Relaxed crystal structures

NbOsGe (F-43m), relaxed in r2SCAN:
{"group": "F-43m", "cell": {"a": 6.004}, "sites": [["Nb", "4a", 0, 0, 0], ["Os", "4c", 0.25, 0.25, 0.25], ["Ge", "4b", 0.5, 0.5, 0.5]]}

AgTa2Te4 (C2/m), relaxed in r2SCAN:
{"group": "C2/m", "cell": {"a": 16.159, "b": 3.605, "c": 6.683, "beta": 112.64}, "sites": [["Ag", "2a", 0, 0, 0], ["Ta", "4i", 0.2549, 0, 0.3248], ["Te", "4i", 0.11, 0, 0.4556], ["Te", "4i", 0.3477, 0, 0.0189]]}

Sc7Hg2Te2 (Imm2), relaxed in r2SCAN:
{"group": "Imm2", "cell": {"a": 4.116, "b": 14.113, "c": 9.041}, "sites": [["Sc", "2a", 0, 0, 0], ["Sc", "4d", 0, 0.1256, 0.4021], ["Sc", "4d", 0, 0.3147, 0.6215], ["Sc", "4d", 0, 0.3584, 0.2528], ["Hg", "4d", 0, 0.2332, 0.9279], ["Te", "2a", 0, 0, 0.6609], ["Te", "2b", 0, 0.5, 0.7578]]}
